Relaxed surfaces of Fe13Si2 (P-1)

Miller indices refer to the conventional cell with roughly a = 4.7 Å, b = 6.3 Å, c = 6.4 Å, alpha = 66.2°, beta = 82.9°, gamma = 82.4°. A slab's termination, or an adsorbate's site, needn't be the most stable one. Unless it was free, the lattice is the bulk crystal's, which may come from another functional.

A (-111) slab (52 Fe and 8 Si atoms, net moment 135.7 μB), relaxed in r2SCAN:
60
Lattice="7.0049 0 0 3.5091 7.5896 0 0 0 26.9166" pbc="T T F"
Fe 6.064 2.114 7.18
Fe 3.715 2.866 7.324
Fe 8.271 3.561 7.621
Fe 5.921 4.464 7.771
Fe 3.491 5.215 7.971
Si 8.114 5.965 8.185
Fe 5.826 6.825 8.313
Fe 6.995 0.043 8.552
Fe 4.637 0.774 8.699
Si 2.327 1.568 8.946
Fe 7.028 2.356 9.287
Fe 4.668 3.137 9.457
Fe 2.331 3.937 9.691
Fe 6.995 4.717 9.965
Fe 4.666 5.546 10.061
Fe 9.336 6.335 10.297
Fe 7.002 7.14 10.445
Fe 1.155 0.307 10.735
Fe 5.829 1.096 10.982
Fe 3.445 1.893 11.174
Si 8.098 2.688 11.493
Fe 5.795 3.444 11.622
Fe 3.505 4.266 11.843
Fe 8.196 5.065 12.063
Si 5.871 5.817 12.177
Fe 3.513 6.618 12.494
Fe 8.099 7.39 12.675
Fe 2.269 0.61 12.903
Fe 6.945 1.368 13.189
Fe 4.614 2.181 13.337
Fe 2.319 2.987 13.58
Fe 6.993 3.8 13.727
Fe 4.664 4.558 14.014
Fe 9.348 5.368 14.241
Fe 6.929 6.14 14.422
Si 4.572 6.941 14.74
Fe 5.743 0.103 14.853
Fe 3.428 0.902 15.073
Fe 1.138 1.724 15.295
Si 5.841 2.48 15.423
Fe 3.489 3.275 15.743
Fe 8.109 4.073 15.935
Fe 5.778 4.861 16.182
Fe 3.441 5.618 16.472
Fe 8.111 6.423 16.62
Fe 5.776 7.212 16.856
Fe 6.943 0.451 16.952
Fe 4.603 1.231 17.226
Fe 2.265 2.031 17.459
Fe 6.911 2.812 17.629
Si 4.607 3.6 17.971
Fe 2.297 4.394 18.218
Fe 6.943 5.125 18.364
Fe 4.617 5.933 18.603
Si 9.334 6.792 18.732
Fe 6.951 7.543 18.945
Fe 1.012 0.705 19.146
Fe 5.667 1.608 19.295
Fe 3.218 2.302 19.593
Fe 7.874 3.054 19.736

A (110) slab (39 Fe and 6 Si atoms, net moment 102.5 μB), relaxed in r2SCAN:
45
Lattice="6.4095 0 0 -2.0101 7.1437 0 0 0 24.7354" pbc="T T F"
Fe -0.081 3.411 7.088
Fe -0.89 5.765 7.126
Si 0.483 1.014 7.295
Fe 4.446 1.89 7.72
Fe 3.02 6.623 7.809
Fe 3.7 4.247 7.863
Fe 2.512 0.558 8.548
Fe 1.096 5.278 8.545
Fe 1.766 2.882 8.592
Fe -0.832 3.996 9.305
Fe -1.489 6.387 9.331
Fe -0.204 1.638 9.443
Fe 4.345 0.185 10.077
Si 3.75 2.558 10.059
Fe 2.973 4.925 10.079
Fe 1.769 1.272 10.843
Fe 0.424 6.005 10.833
Si 0.982 3.636 10.928
Fe 4.92 4.583 11.556
Fe 4.233 6.969 11.643
Fe 5.559 2.222 11.672
Fe 3.654 0.88 12.368
Fe 2.992 3.281 12.361
Fe 2.306 5.623 12.374
Fe 1.065 1.935 13.092
Fe -0.26 6.682 13.063
Fe 0.378 4.32 13.18
Si 4.317 5.268 13.807
Fe 5.539 0.487 13.892
Fe 4.874 2.899 13.902
Fe 2.963 1.575 14.659
Fe 2.325 3.978 14.657
Si 1.548 6.346 14.676
Fe 1.103 0.122 15.292
Fe 0.377 2.517 15.405
Fe -0.28 4.908 15.431
Fe 3.533 6.022 16.143
Fe 4.797 1.202 16.187
Fe 4.202 3.625 16.19
Fe 2.278 2.281 16.927
Fe 1.598 4.656 16.872
Fe 0.852 7.014 17.015
Si 0.415 0.746 17.44
Fe -0.222 3.138 17.609
Fe -1.03 5.493 17.648

A (111) slab (39 Fe and 6 Si atoms, net moment 102.4 μB), relaxed in r2SCAN:
45
Lattice="7.0049 0 0 3.4526 6.5691 0 0 0 24.6793" pbc="T T F"
Fe 6.848 1.737 7.142
Fe 8.09 3.838 7.103
Si 9.228 6.055 7.248
Fe 4.616 5.883 7.73
Fe 2.308 1.486 7.779
Fe 3.44 3.69 7.865
Fe 6.954 5.57 8.492
Fe 4.669 1.209 8.556
Fe 5.786 3.409 8.578
Fe 6.995 0.73 9.307
Fe 8.091 2.964 9.34
Fe 9.244 5.135 9.392
Fe 2.339 0.497 10.047
Fe 3.515 2.702 10.081
Si 4.547 4.972 10.087
Fe 4.64 0.154 10.822
Fe 6.91 4.534 10.804
Si 5.866 2.27 10.862
Fe 1.172 2.036 11.567
Fe 2.323 4.223 11.599
Fe 3.416 6.461 11.642
Fe 3.468 1.698 12.34
Fe 5.75 6.071 12.318
Fe 4.638 3.894 12.362
Fe 6.971 3.503 13.037
Fe 5.763 1.36 13.113
Fe 8.064 5.742 13.081
Si 1.069 1.126 13.817
Fe 2.295 3.241 13.857
Fe 3.478 5.431 13.875
Fe 3.42 0.694 14.598
Fe 4.596 2.899 14.633
Si 5.84 4.992 14.592
Fe 5.849 0.432 15.339
Fe 8.149 4.83 15.287
Fe 6.945 2.666 15.372
Fe 2.266 2.187 16.124
Fe 4.602 6.555 16.101
Fe 3.434 4.395 16.188
Fe 6.948 6.275 16.815
Fe 4.627 1.91 16.901
Fe 5.772 4.081 16.949
Si 8.164 3.91 17.431
Fe 7.092 1.659 17.537
Fe 9.303 6.126 17.577

A (10-1) slab (39 Fe and 6 Si atoms, net moment 102.7 μB), relaxed in r2SCAN:
45
Lattice="6.3859 0 0 -3.2372 7.7401 0 0 0 23.648" pbc="T T F"
Fe 0.717 0.562 7.169
Si 4.6 3.682 7.23
Fe 0.111 5.147 7.182
Fe 1.915 6.782 7.203
Fe 2.689 2.148 7.296
Fe 2.461 4.48 8.228
Fe -2.014 6.039 8.177
Fe 4.972 1.459 8.27
Fe 0.497 2.993 8.261
Fe -0.129 7.63 8.323
Fe 1.203 0.956 9.434
Fe 0.564 5.56 9.479
Fe 2.507 7.107 9.469
Fe -1.358 4.083 9.551
Si 3.15 2.485 9.675
Fe -0.764 1.956 10.644
Fe 3.1 5.023 10.647
Si -1.372 6.621 10.573
Fe 3.796 0.364 10.66
Fe 1.166 3.499 10.67
Fe 1.831 1.367 11.724
Fe -0.754 4.533 11.846
Fe 1.162 6.046 11.824
Fe 3.078 7.559 11.802
Fe 3.731 2.985 11.924
Fe 4.395 0.853 12.978
Fe -0.06 2.396 13.004
Fe 1.766 3.988 12.988
Fe -0.775 7.07 13.001
Si 3.697 5.471 13.075
Si 2.411 1.867 13.973
Fe 0.533 0.269 14.097
Fe 4.359 3.396 14.214
Fe -0.183 4.985 14.179
Fe 1.76 6.532 14.169
Fe 2.453 4.462 15.325
Fe 5.065 1.359 15.387
Fe 0.59 2.893 15.378
Fe -0.137 7.612 15.42
Fe -2.047 6.053 15.471
Si 0.961 0.67 16.418
Fe 2.872 2.204 16.352
Fe 0.409 5.31 16.445
Fe -1.541 3.79 16.479
Fe 2.213 6.945 16.466

A (01-1) slab (39 Fe and 6 Si atoms, net moment 102.6 μB), relaxed in r2SCAN:
45
Lattice="4.66 0 0 -1.55 10.5949 0 0 0 23.5483" pbc="T T F"
Fe 3.461 6.074 7.018
Fe 1.19 1.858 7.145
Fe 0.903 10.331 7.134
Si 0.034 3.983 7.308
Fe 2.189 8.151 7.254
Fe 3.433 2.085 8.188
Fe 2.261 4.262 8.228
Fe 0.867 6.301 8.232
Fe -0.275 8.443 8.268
Fe -1.532 10.551 8.252
Fe 2.129 0.366 9.412
Fe 0.886 2.514 9.417
Si 3.024 6.657 9.392
Fe -0.37 4.591 9.514
Fe 1.824 8.833 9.475
Fe 4.262 0.732 10.56
Fe 3.021 2.809 10.644
Fe 1.767 4.95 10.608
Fe 0.533 7.08 10.578
Si -0.663 9.256 10.688
Fe 2.666 7.439 11.733
Fe 1.663 1.046 11.753
Fe 0.486 3.191 11.815
Fe -0.754 5.315 11.774
Fe 1.489 9.584 11.796
Si 3.816 1.374 12.861
Fe 1.385 5.68 12.94
Fe 0.132 7.821 12.905
Fe 2.619 3.55 12.97
Fe -1.11 9.898 12.988
Fe 3.522 6.039 14.034
Fe 1.328 1.797 14.074
Fe 2.266 8.115 14.131
Fe 1.024 10.264 14.136
Si 0.128 3.973 14.156
Fe 0.025 0.078 15.296
Fe 3.428 2.187 15.28
Fe 2.285 4.328 15.316
Fe 0.891 6.368 15.32
Fe -0.281 8.544 15.36
Si 3.119 6.646 16.24
Fe 0.963 2.478 16.294
Fe 2.25 0.299 16.415
Fe 1.962 8.771 16.404
Fe -0.309 4.555 16.53

A (012) slab (52 Fe and 8 Si atoms, net moment 136.2 μB), relaxed in r2SCAN with the first 22 atoms held:
60
Lattice="4.66 0 0 0.8387 11.7435 0 0 0 26.4859" pbc="T T F"
Fe 3.215 7.387 11.012
Fe 4.115 10.108 11.196
Fe 4.122 1.09 11.4
Fe 0.319 3.753 11.633
Fe 1.151 6.459 11.82
Fe 1.992 9.257 12.046
Fe 1.985 0.22 12.233
Fe 2.842 2.882 12.466
Fe 3.687 5.608 12.67
Fe 4.588 8.329 12.854
Fe 5.363 11.093 13.096
Si 0.669 1.991 13.39
Fe 1.55 4.732 13.513
Si 2.431 7.474 13.636
Fe 3.236 10.115 13.929
Fe 3.172 1.136 14.172
Fe 4.073 3.857 14.356
Fe 4.918 6.582 14.559
Fe 1.116 9.245 14.793
Fe 1.108 0.207 14.98
Fe 1.949 3.006 15.205
Fe 2.781 5.712 15.393
Si 4.621 2.868 7.2
Fe 0.844 5.453 7.292
Si 1.63 8.191 7.529
Fe 2.525 10.762 7.66
Fe 2.422 1.943 7.82
Fe 3.316 4.673 8.051
Fe 4.066 7.36 8.151
Fe 0.305 0.914 8.537
Fe 4.974 10.022 8.452
Fe 1.226 3.759 8.91
Fe 2.012 6.443 9.106
Fe 2.888 9.136 9.341
Fe 2.845 0.125 9.454
Fe 3.775 2.823 9.694
Fe 4.558 5.607 9.944
Si 0.707 8.242 10.223
Fe 1.571 10.992 10.339
Si 1.602 1.969 10.473
Fe 2.449 4.626 10.785
Fe 3.635 8.372 15.626
Fe 4.494 11.093 15.819
Fe 4.551 2.081 16.014
Fe 0.682 4.838 16.266
Si 1.481 7.469 16.532
Fe 2.363 10.212 16.679
Si 2.384 1.223 16.782
Fe 3.211 3.858 17.09
Fe 3.979 6.611 17.32
Fe 4.888 9.324 17.528
Fe 0.244 0.355 17.753
Fe 1.084 2.994 18.011
Fe 1.914 5.675 18.221
Fe 2.774 8.468 18.434
Fe 3.611 11.179 18.522
Fe 3.559 2.177 18.758
Fe 4.37 4.837 18.937
Fe 0.575 7.56 19.123
Fe 1.374 10.269 19.33

A (1-10) slab (39 Fe and 6 Si atoms, net moment 102.5 μB), relaxed in r2SCAN:
45
Lattice="6.4095 0 0 -3.1061 7.7632 0 0 0 23.4721" pbc="T T F"
Fe 2.57 0.635 7.129
Fe 0.575 2.122 7.069
Fe 1.328 6.823 7.149
Fe -1.316 3.706 7.189
Si 3.181 5.216 7.322
Fe -1.151 6.213 8.14
Fe 0.043 0.016 8.22
Fe 4.558 1.554 8.249
Fe 0.771 4.691 8.167
Fe 2.593 3.058 8.253
Fe 1.908 1.045 9.398
Si 0.074 2.675 9.412
Fe 4.504 4.172 9.414
Fe 0.708 7.314 9.439
Fe 2.602 5.752 9.505
Fe 0.027 5.184 10.545
Fe 5.749 0.571 10.596
Si 3.764 2.056 10.618
Fe 1.943 3.682 10.592
Fe -1.867 6.764 10.556
Fe 1.272 1.646 11.684
Fe -0.671 3.136 11.703
Fe 3.851 4.707 11.736
Fe 3.127 0.006 11.788
Fe 1.965 6.278 11.769
Fe 5.06 1.081 12.876
Fe 3.161 2.65 12.916
Fe 1.267 4.231 12.927
Fe -0.649 5.732 12.88
Si -2.471 7.358 12.854
Fe 0.586 2.101 14.033
Fe -1.308 3.663 13.968
Fe 2.492 0.606 14.074
Fe 3.199 5.243 14.058
Si 1.22 6.74 14.06
Fe 6.251 0.097 15.223
Fe -1.3 6.357 15.219
Fe 4.356 1.636 15.252
Fe 2.444 3.201 15.332
Fe 0.523 4.723 15.305
Si 4.522 4.199 16.15
Fe 1.83 1.016 16.343
Fe -0.035 2.591 16.323
Fe 2.61 5.709 16.283
Fe 0.718 7.293 16.403
